Relaxed point defects in HfZr4C5 (I4/mmm)

Each is one defect in a periodic cell, named by the atoms that it adds and removes. Nearby atoms may have rearranged, and its site needn't be the most stable one. Unless it was free, the lattice is the bulk crystal's, which may come from another functional.

One interstitial Ni atom (C45Hf9NiZr36), relaxed in PBEsol with the lattice free:
91
Lattice="-9.9154 0 0 4.9577 4.9577 11.7056 0 19.8307 23.4112" pbc="T T T"
Zr -8.233 1.67 2.29
Zr -4.971 1.67 2.29
Zr -1.644 1.656 2.325
Zr -6.602 3.315 4.674
Zr -3.29 3.301 4.673
Zr 0.002 3.301 4.673
C -6.602 3.298 7.024
C -3.315 3.333 7.041
C 0.026 3.333 7.041
Zr -8.242 4.955 7.028
Zr -4.962 4.955 7.028
Zr -1.644 4.955 7.048
C -4.958 4.955 9.387
C -1.644 4.955 9.405
C 1.669 4.955 9.387
Zr -6.602 6.615 9.375
Zr -3.317 6.586 9.411
Zr 0.028 6.586 9.411
Hf 1.672 4.955 11.701
Hf 4.954 4.955 11.701
C -6.602 6.606 11.705
C -3.301 6.612 11.703
C 0.012 6.612 11.703
Hf -8.25 8.265 11.703
Hf -4.954 8.265 11.703
Hf -1.644 8.272 11.706
C -9.909 9.913 11.702
C -6.602 9.913 11.703
C -3.295 9.913 11.702
C -4.948 8.263 14.02
C -1.644 8.269 14.02
C 1.659 8.263 14.02
Zr -6.602 9.913 14.034
Zr -3.305 9.913 14.032
Zr 0.016 9.913 14.032
C -8.256 11.563 14.02
C -4.948 11.563 14.02
C -1.644 11.557 14.02
C -3.301 9.913 16.383
C 0.012 9.913 16.383
C 3.313 9.913 16.387
Zr -4.956 11.567 16.379
Zr -1.644 11.553 16.379
Zr 1.667 11.567 16.379
C -6.602 13.218 16.368
C -3.266 13.2 16.366
C -0.023 13.2 16.366
Ni -6.602 14.87 17.556
C -4.932 11.535 18.746
C 1.643 11.535 18.746
C -1.644 11.569 18.729
Zr -3.299 13.224 18.734
Zr 0.01 13.224 18.734
C -8.255 14.87 18.744
C -4.95 14.87 18.744
C -1.644 14.87 18.726
Zr -6.602 13.026 18.892
C -3.294 13.217 21.092
C 0.006 13.217 21.092
C 3.313 13.198 21.131
Zr -4.943 14.87 21.082
Zr -1.644 14.87 21.078
Zr 1.655 14.87 21.082
C -6.602 16.542 21.131
C -3.294 16.524 21.092
C 0.006 16.524 21.092
Hf -3.293 16.519 23.409
Hf 0.004 16.519 23.409
Hf 3.313 16.511 23.411
C -4.945 18.171 23.409
C -1.644 18.177 23.41
C 1.656 18.171 23.409
Hf -6.602 19.828 23.409
Zr -4.971 18.156 25.701
Zr -1.644 18.169 25.736
Zr 1.682 18.156 25.701
C -6.602 19.828 25.707
C -3.316 19.828 25.687
C 0.027 19.828 25.687
Zr -3.489 19.828 27.926
Zr 0.2 19.828 27.926
Zr 3.313 19.828 28.065
C -4.98 21.498 28.072
C -1.644 21.48 28.074
C 1.691 21.498 28.072
Zr -4.948 21.474 30.439
Zr 1.659 21.474 30.439
Zr -1.644 21.673 30.598
Zr 3.313 23.125 32.786
Zr -3.317 23.154 32.822
Zr 0.028 23.154 32.822
